Computed properties of NaCaAlAs2 (Pmmm)

This crystal was modelled from LiCaAlAs2 (Pmmm; itself a randomly generated crystal) by replacing Li by Na.

Method
PBE: plane-wave DFT (VASP), gave the structure
PET-OMat-S: machine-learned potential, relaxed for itself

Computing times, on virtual CPUs of a shared server
Method | k-points | One run
PBE (VASP) | 10×7×6 | 4.3 min on 1 CPU
PET-OMat-S | n/a | under 1 s on 1 CPU
One run is the wall time to compute the 5-atom cell from scratch, at fixed geometry with those k-points, plus any analysis of its bands, orbitals and charges, which differs between methods.

A machine-learned potential finds that this structure, once disturbed, distorts and gains at least 485 meV per atom. The density of states is a broadened average over interpolated bands, and can be 20% or more from the value at the Fermi level itself. A review of the runs doubts the density of states from PBE (VASP), as the k-mesh, or the interpolation on it, may be too coarse.

Properties
Property | PBE | PET-OMat-S
Formation energy (eV/atom) | −0.130 | −0.142
Volume per atom (Å³) | 29.26 | 29.32
Density of states at E_F (states/eV per atom) | 0.50 | n/a

It has no band gap in PBE.

Stability
At 0 K, PET-OMat-S finds almost no stiffness against one strain.

Structure
The crystal is orthorhombic (Pmmm). Its primitive cell in JSON:
{"lattice_angstrom": [[4.415, 0.0, 0.0], [0.0, 5.0887, 0.0], [0.0, 0.0, 6.5115]], "species": ["Na", "Al", "Ca", "As", "As"], "fractional": [[0.5, 0.5, 0.5], [0.5, 0.5, 0.0], [0.0, 0.0, 0.5], [0.0, 0.5, 0.2287], [0.0, 0.5, 0.7713]]}